Relaxed structures from a DFT study of the aqueous cleavage of the Ge-N bond of Ge(OH)3-NHGe(OH)3 (a cluster model of the oxidised surface of a nitride of Ge) by HF2⁻; 3 further explicit waters

They can include metastable forms and fragments. Learned potentials proposed many of the starting structures.

The reactants' complex (2 F, 2 Ge, 14 H, 1 N and 9 O atoms, charge -1, singlet), relaxed in B3LYP-D4 in a continuum of water:
28
pbc="F F F"
O 0.758 -2.396 1.911
Ge -0.512 -1.769 0.889
O -2.008 -2.345 1.64
O -0.321 -2.24 -0.802
N -0.558 0.16 0.957
Ge 0.952 1.262 0.423
O 2.28 0.959 1.527
O 0.466 2.933 0.621
O 1.294 0.882 -1.271
F 3.038 -1.461 1.3
F -2.577 0.892 -0.544
O -1.844 3.359 -0.639
O -1.1 -0.238 -2.382
O 2.449 -1.538 -1.268
H 1.68 -2.048 1.671
H -2.796 -2.156 1.104
H -0.669 -1.543 -1.44
H -0.778 0.416 1.93
H 2.624 0.01 1.458
H -0.396 3.145 0.153
H 1.79 0.013 -1.343
H -2.464 3.89 -0.117
H -2.206 2.425 -0.615
H -1.409 0.472 0.374
H -0.272 0.254 -2.204
H -1.754 0.202 -1.775
H 1.58 -1.986 -1.236
H 2.754 -1.552 -0.321

The products' complex (2 F, 2 Ge, 14 H, 1 N and 9 O atoms, charge -1, singlet), relaxed in B3LYP-D4 in a continuum of water:
28
pbc="F F F"
O -3.226 1.21 2.379
Ge -1.987 0.285 1.525
O -0.392 0.572 2.212
O -2.544 -1.374 1.512
N -1.914 0.907 -0.299
Ge 2.289 -0.38 -0.406
O 1.177 -1.057 0.848
O 3.951 -1.093 -0.515
O 1.831 1.112 -1.349
F 2.906 0.802 0.911
F -0.803 -2.743 0.328
O 1.679 -1.421 -1.842
O -1.065 -1.284 -1.838
O 0.058 2.919 -0.403
H -2.96 2.126 2.562
H 0.284 -0.003 1.738
H -1.86 -1.981 1.055
H -1.25 1.717 -0.371
H 0.516 -1.729 0.529
H 4.517 -0.693 0.163
H 1.477 0.848 -2.213
H -0.092 -1.238 -2
H -2.839 1.206 -0.63
H 1.852 -2.364 -1.702
H -1.572 0.134 -0.933
H 0.294 3.143 0.51
H -1.092 -1.913 -1.07
H 0.766 2.293 -0.704

An intermediate (2 F, 2 Ge, 14 H, 1 N and 9 O atoms, charge -1, singlet), relaxed in B3LYP-D4 in a continuum of water:
28
pbc="F F F"
O 1.403 2.182 0.43
Ge 1.181 0.78 1.485
O 0.651 1.311 3.085
O 2.665 -0.135 1.75
N -0.165 -0.336 0.733
Ge -2.108 0.337 0.554
O -1.81 1.397 -0.845
O -1.929 0.987 2.235
O -2.556 -1.396 0.296
F -3.897 0.828 0.548
F 1.023 -1.167 -1.713
O 3.335 -1.325 -0.559
O 0.688 1.337 -2.034
O -1.208 -2.614 -1.884
H 1.225 1.961 -0.521
H -0.334 1.345 3.058
H 2.978 -0.565 0.902
H -0.22 -1.179 1.319
H -0.912 1.355 -1.25
H -2.748 1.421 2.523
H -3.518 -1.474 0.193
H 0.183 -0.671 -0.191
H 3.953 -0.795 -1.084
H 2.465 -1.279 -1.049
H 0.875 0.352 -2.048
H 0.853 1.683 -2.923
H -1.716 -2.23 -1.139
H -0.359 -2.111 -1.87

An intermediate (2 F, 2 Ge, 14 H, 1 N and 9 O atoms, charge -1, singlet), relaxed in B3LYP-D4 in a continuum of water:
28
pbc="F F F"
O 1.64 -1.789 0.146
Ge 1.094 -0.767 -1.206
O 2.575 -0.246 -2.038
O 0.157 -1.746 -2.39
N -0.068 0.552 -0.759
Ge -0.309 1.369 0.86
O -0.617 0.392 2.359
O -2.188 1.544 0.532
O -0.196 3.158 1.063
F 1.573 1.241 1.225
F -3.538 -0.202 -0.316
O -2.114 -2.479 -0.8
O 3.531 1.827 -0.508
O -0.645 -2.331 1.557
H 0.865 -2.046 0.713
H 2.991 0.519 -1.563
H 0.658 -2.499 -2.741
H -0.912 0.53 -1.332
H 0.212 0.297 2.855
H -2.656 2.024 1.232
H 0.713 3.403 1.294
H -2.921 0.583 0.085
H -1.407 -2.266 -1.444
H -2.634 -1.652 -0.705
H 3.358 2.694 -0.906
H 2.821 1.708 0.165
H -0.769 -1.408 1.867
H -1.217 -2.411 0.755
